Relaxed point defects in RbLaSe2 (R-3m)

Each is one defect in a periodic cell, named by the atoms that it adds and removes. Nearby atoms may have rearranged, and its site needn't be the most stable one. Unless it was free, the lattice is the bulk crystal's, which may come from another functional.

As in place of one Se atom (AsLa12Rb12Se23, charge +1), relaxed in r2SCAN+rVV10:
48
Lattice="-8.8807 2.5636 -7.8791 -2.2202 -8.9728 -7.8791 -11.1009 1.2818 7.8791" pbc="T T T"
Se -12.843 -5.396 -12.804
La -10.865 -3.459 -11.767
As -11.534 -6.163 -10.748
Se -6.738 -6.415 -10.2
Se -13.308 -2.45 -10.206
Se -8.728 -2.435 -10.116
Rb -17.764 -5.127 -7.881
Rb -13.379 -5.078 -7.93
Rb -8.884 -5.085 -7.878
Rb -11.108 -1.285 -7.883
Rb -8.845 2.527 -7.835
Se -8.799 -7.675 -5.568
Se -15.564 -3.869 -5.561
Se -11.106 -3.871 -5.573
Se -13.441 -0.103 -5.633
Se -8.918 -0.109 -5.576
Se -6.604 -3.942 -5.546
Se -19.942 -3.746 -5.544
La -11.071 -6.413 -3.962
La -13.361 -2.681 -3.953
La -8.846 -2.637 -3.97
La -15.572 1.271 -3.958
La -6.739 1.336 -4.043
La -15.582 -6.408 -3.927
La -17.72 -2.546 -3.935
La -4.466 -2.491 -3.933
La -11.29 0.872 -3.918
La -6.607 -6.448 -3.839
Se -6.72 -1.194 -2.353
Se -13.325 -5.187 -2.318
Se -8.837 -5.183 -2.339
Se -11.093 -1.484 -2.263
Se -15.497 -1.302 -2.332
Se -2.219 -1.257 -2.311
Se -13.373 2.485 -2.349
Se -17.744 2.593 -2.324
Rb -15.505 -3.85 -0.017
Rb -11.09 -3.901 0.01
Rb -6.739 -3.836 -0.03
Rb -17.672 0.007 0.031
Rb -8.925 0.025 -0.007
Rb -4.461 -0.046 -0.029
Rb -13.328 0.052 -0.008
Se -8.921 -2.533 2.322
Se -13.327 -2.399 2.27
Se -15.577 1.338 2.323
Se -11.1 1.346 2.31
La -11.064 -1.159 3.938

As in place of one Se atom (AsLa12Rb12Se23, charge +3), loosely relaxed in r2SCAN+rVV10:
48
Lattice="-8.8807 2.5636 -7.8791 -2.2202 -8.9728 -7.8791 -11.1009 1.2818 7.8791" pbc="T T T"
Se -12.921 -5.202 -13.107
As -11.118 -5.882 -11.606
La -11.099 -3.019 -11.649
Se -6.773 -6.492 -10.199
Se -13.441 -2.443 -10.085
Se -8.786 -2.42 -10.08
Rb -17.702 -5.174 -7.911
Rb -8.861 2.443 -7.91
Rb -13.399 -5.053 -7.83
Rb -8.851 -5.097 -7.825
Rb -11.113 -1.281 -7.832
Se -11.124 -3.878 -5.561
Se -8.852 -0.158 -5.575
Se -13.394 -0.101 -5.603
Se -8.808 -7.707 -5.542
Se -15.646 -3.858 -5.495
Se -6.602 -3.941 -5.519
Se -20.389 -3.899 -5.21
La -11.229 0.933 -4.066
La -8.889 -2.684 -3.951
La -6.542 1.011 -4.043
La -15.536 -6.411 -3.888
La -11.069 -6.413 -3.947
La -13.359 -2.673 -3.926
La -4.492 -2.482 -3.936
La -15.542 1.257 -3.929
La -6.69 -6.42 -3.835
La -17.747 -2.559 -3.786
Se -13.191 2.49 -2.406
Se -13.313 -5.187 -2.295
Se -8.87 -5.188 -2.282
Se -11.083 -1.375 -2.311
Se -15.525 -1.322 -2.311
Se -6.722 -1.298 -2.286
Se -2.233 -1.321 -2.332
Se -17.695 2.578 -2.313
Rb -13.28 0.098 -0.088
Rb -15.505 -3.879 0.01
Rb -11.136 -3.894 0.035
Rb -4.434 -0.058 -0.001
Rb -17.664 -0.035 0.021
Rb -6.78 -3.852 0.062
Rb -8.897 -0.092 0.09
Se -13.318 -2.262 2.168
Se -15.488 1.284 2.266
Se -11.09 1.357 2.315
Se -8.922 -2.627 2.401
La -11.021 -1.124 3.943

As in place of one Se atom (AsLa12Rb12Se23, charge +2, atomic moments summing to 0.5 μB), relaxed in r2SCAN+rVV10:
48
Lattice="-8.8807 2.5636 -7.8791 -2.2202 -8.9728 -7.8791 -11.1009 1.2818 7.8791" pbc="T T T"
Se -12.887 -5.37 -12.9
La -10.854 -3.364 -11.851
As -11.672 -6.085 -10.912
Se -6.727 -6.426 -10.186
Se -13.26 -2.519 -10.211
Se -8.752 -2.442 -10.119
Rb -17.757 -5.132 -7.882
Rb -13.381 -5.073 -7.87
Rb -11.09 -1.28 -7.874
Rb -8.839 -5.069 -7.841
Se -13.503 -0.14 -5.672
Se -8.798 -7.677 -5.557
Se -11.098 -3.854 -5.567
Se -15.581 -3.884 -5.549
Se -6.599 -3.921 -5.517
Se -19.986 -3.796 -5.487
Se -8.903 -0.042 -5.51
La -11.067 -6.404 -3.961
La -11.376 0.817 -4.003
La -15.584 1.266 -3.954
La -6.61 1.268 -4.039
La -15.548 -6.411 -3.899
La -13.376 -2.699 -3.944
La -17.723 -2.55 -3.914
La -8.855 -2.629 -3.949
La -4.455 -2.507 -3.903
La -6.644 -6.428 -3.838
Se -13.304 2.487 -2.368
Se -13.315 -5.189 -2.302
Se -8.845 -5.176 -2.33
Se -11.106 -1.463 -2.269
Se -15.505 -1.296 -2.33
Se -2.211 -1.268 -2.299
Se -6.707 -1.203 -2.335
Se -17.727 2.597 -2.319
Rb -11.086 -3.907 0.015
Rb -6.753 -3.87 -0.04
Rb -15.504 -3.827 -0.015
Rb -17.685 0.007 0.032
Rb -8.917 -0.032 0.03
Rb -4.454 -0.047 -0.013
Rb -13.321 0.075 -0.029
Rb -19.923 3.799 0.03
Se -13.328 -2.33 2.236
Se -8.923 -2.556 2.34
Se -15.56 1.317 2.334
Se -11.093 1.349 2.313
La -11.046 -1.145 3.949
